Relaxed surfaces of KC6BH2 (C2/m)

Miller indices refer to the conventional cell with roughly a = 11.7 Å, b = 10.9 Å, c = 4.3 Å, beta = 90.5°. A slab's termination, or an adsorbate's site, needn't be the most stable one. Unless it was free, the lattice is the bulk crystal's, which may come from another functional.

A (021) slab (8 B, 48 C, 16 H and 8 K atoms), relaxed in r2SCAN with the first 29 atoms held:
80
Lattice="8.9909 0 0 1.7095 9.1412 0 0 0 29.1564" pbc="T T F"
C 9.018 4.131 12.128
H 1.471 2.193 12.226
C 7.416 6.012 12.229
C 5.815 7.881 12.34
H 2.694 0.321 12.49
B 0.54 2.795 12.671
C 7.893 4.753 12.748
C 6.281 6.631 12.863
C 4.701 8.524 12.934
C 8.809 2.237 13.821
C 7.229 4.131 13.893
C 5.617 6.008 14.007
B 3.979 7.966 14.084
H 9.106 1.3 14.265
C 7.695 2.88 14.415
C 6.094 4.749 14.526
H 3.048 8.569 14.529
C 4.493 6.631 14.627
K 1.273 4.441 15.089
K 6.624 9.011 15.089
H 8.489 0.312 15.65
C 7.045 2.251 15.551
C 5.443 4.132 15.653
C 3.842 6.001 15.764
H 2.431 7.582 15.914
B 7.558 0.915 16.095
C 5.921 2.873 16.171
C 4.309 4.751 16.286
C 2.728 6.644 16.358
K 8.74 3.135 8.962
H 3.826 4.404 9.075
C 8.499 0.431 9.326
C 2.491 6.409 9.31
B 2.833 4.956 9.519
C 9.785 8.22 9.46
K 4.046 8.78 9.575
C 6.976 0.787 9.719
C 10.276 6.897 9.771
C 8.428 8.539 9.797
C 6.187 1.649 10.454
C 1.96 4.251 10.512
H 6.501 2.692 10.572
C 9.363 6.112 10.653
C 7.647 7.899 10.722
H 2.211 3.259 10.887
C 9.785 4.828 11.099
C 8.118 6.621 11.162
B 5.019 1.02 11.255
C 6.629 8.632 11.392
K 4.726 4.252 11.723
H 4.264 1.723 11.89
K 10.169 8.898 12.315
C 6.817 0.331 17.24
C 5.245 2.222 17.281
C 3.619 4.105 17.384
B 1.982 6.08 17.498
H 8.798 8.502 17.643
C 5.696 0.951 17.814
C 4.105 2.832 17.852
C 2.463 4.727 17.988
H 10.034 6.637 18.001
K 4.642 6.686 18.73
C 5 0.292 18.933
C 3.396 2.17 18.918
C 1.774 4.04 19.022
H 8.232 7.563 19.281
C 3.83 0.907 19.445
C 2.275 2.772 19.438
H 9.046 5.273 19.553
B 7.259 8.185 19.605
C 9.577 4.347 19.73
K 8.018 0.536 20.128
C 1.424 2.147 20.412
C 3.02 0.317 20.563
B 9.246 3.195 20.631
C 1.767 0.939 20.912
C 6.533 7.695 20.856
C 5.43 8.409 21.042
H 8.288 3.037 21.344
H 6.855 6.857 21.467

A (021) slab (8 B, 48 C, 16 H and 8 K atoms), relaxed in r2SCAN with the first 29 atoms held:
80
Lattice="8.9909 0 0 1.7095 9.1412 0 0 0 29.1564" pbc="T T F"
C 9.018 4.131 12.128
H 1.471 2.193 12.226
C 7.416 6.012 12.229
C 5.815 7.881 12.34
H 2.694 0.321 12.49
B 0.54 2.795 12.671
C 7.893 4.753 12.748
C 6.281 6.631 12.863
C 4.701 8.524 12.934
C 8.809 2.237 13.821
C 7.229 4.131 13.893
C 5.617 6.008 14.007
B 3.979 7.966 14.084
H 9.106 1.3 14.265
C 7.695 2.88 14.415
C 6.094 4.749 14.526
H 3.048 8.569 14.529
C 4.493 6.631 14.627
K 1.273 4.441 15.089
K 6.624 9.011 15.089
H 8.489 0.312 15.65
C 7.045 2.251 15.551
C 5.443 4.132 15.653
C 3.842 6.001 15.764
H 2.431 7.582 15.914
B 7.558 0.915 16.095
C 5.921 2.873 16.171
C 4.309 4.751 16.286
C 2.728 6.644 16.358
K 8.743 3.122 8.966
H 3.818 4.393 9.06
C 8.508 0.422 9.336
C 2.486 6.398 9.319
B 2.831 4.946 9.512
C 9.785 8.216 9.458
K 4.045 8.776 9.605
C 6.984 0.783 9.728
C 10.27 6.889 9.768
C 8.424 8.536 9.79
C 6.209 1.646 10.477
C 1.959 4.248 10.512
H 6.541 2.681 10.614
C 9.356 6.106 10.646
C 7.644 7.897 10.717
H 2.212 3.258 10.89
C 9.784 4.826 11.097
C 8.112 6.618 11.157
B 5.036 1.021 11.274
C 6.632 8.633 11.394
K 4.738 4.255 11.718
H 4.292 1.725 11.923
K 10.139 8.905 12.315
C 6.821 0.333 17.245
C 5.244 2.221 17.279
C 3.615 4.101 17.378
B 1.979 6.076 17.495
H 8.806 8.508 17.653
C 5.697 0.949 17.814
C 4.101 2.827 17.846
C 2.456 4.72 17.978
H 10.031 6.632 17.998
K 4.621 6.69 18.747
C 4.993 0.284 18.926
C 3.387 2.158 18.904
C 1.758 4.022 19.001
H 8.214 7.547 19.263
C 3.82 0.896 19.433
C 2.254 2.747 19.412
H 9.025 5.248 19.523
B 7.245 8.173 19.595
C 9.557 4.322 19.697
K 7.995 0.455 20.252
C 1.392 2.108 20.365
C 3.008 0.301 20.541
B 9.213 3.152 20.58
C 1.74 0.902 20.876
C 6.524 7.691 20.852
C 5.409 8.392 21.047
H 8.246 2.998 21.282
H 6.851 6.858 21.466

A (221) slab (8 B, 48 C, 16 H and 8 K atoms), relaxed in r2SCAN with the first 48 atoms held:
80
Lattice="8.032 0 0 -0.822 12.0863 0 0 0 31.0512" pbc="T T F"
C 7.797 1.167 12.149
C 6.864 2.254 12.328
H 2.447 8.052 12.549
C 5.018 4.447 12.641
C 1.779 8.897 12.613
H 4.349 5.292 12.705
C -0.068 11.091 12.926
C 7.853 0.091 13.105
C 6.001 2.244 13.464
H 2.729 6.591 13.577
B 5.008 3.392 13.662
C 0.908 8.917 13.73
C -0.015 10 13.899
K 7.502 5.036 14.076
K 3.075 11.079 14.076
C 6.987 0.071 14.254
C 6.064 1.154 14.422
B 1.965 6.679 14.491
H 4.243 3.48 14.576
C 0.972 7.827 14.689
C 7.151 9.98 15.048
C 6.218 11.066 15.227
H 2.623 4.779 15.447
C 5.194 1.174 15.54
C 1.955 5.624 15.512
H 4.525 2.019 15.604
C 0.108 7.817 15.824
C 7.207 8.904 16.003
C 5.354 11.057 16.362
H 2.905 3.318 16.476
B 5.184 0.119 16.56
C 1.084 5.643 16.629
C 0.161 6.727 16.797
K 7.678 1.762 16.975
K 3.251 7.805 16.975
C 6.341 8.884 17.152
C 5.418 9.967 17.321
B 2.14 3.405 17.39
H 4.419 0.206 17.474
C 1.148 4.553 17.587
C 7.327 6.707 17.946
C 6.394 7.793 18.126
H 2.799 1.506 18.346
C 2.131 2.35 18.41
C 4.547 9.986 18.438
H 3.879 10.831 18.503
C 0.284 4.544 18.723
C 7.383 5.63 18.902
H 2.943 1.017 7.437
B 2.289 1.149 8.41
C 1.401 1.999 9.091
H 2.074 11.39 9.385
C 2.243 0.146 9.612
K 7.525 6.253 10.041
C 0.565 2.284 10.121
C -0.23 3.482 10.337
H 2.507 9.882 10.619
K 4.083 2.469 10.72
C 1.51 0.095 10.804
C 0.615 1.167 11.047
C 6.9 3.406 11.432
C 5.999 4.553 11.631
B 1.749 9.933 11.559
C 0.781 11.085 11.766
C 5.546 7.799 19.285
C 1.149 2.245 19.42
B 4.577 8.951 19.492
C 0.248 3.392 19.619
C 6.533 5.631 20.005
C 5.638 6.703 20.247
K 3.065 4.328 20.331
H 3.82 9.002 20.432
C 7.378 3.316 20.714
C 6.583 4.513 20.93
K 7.655 0.545 21.011
C 4.906 6.652 21.439
H 4.252 7.494 21.666
C 5.748 4.798 21.96
B 4.859 5.649 22.641
H 4.205 5.781 23.614
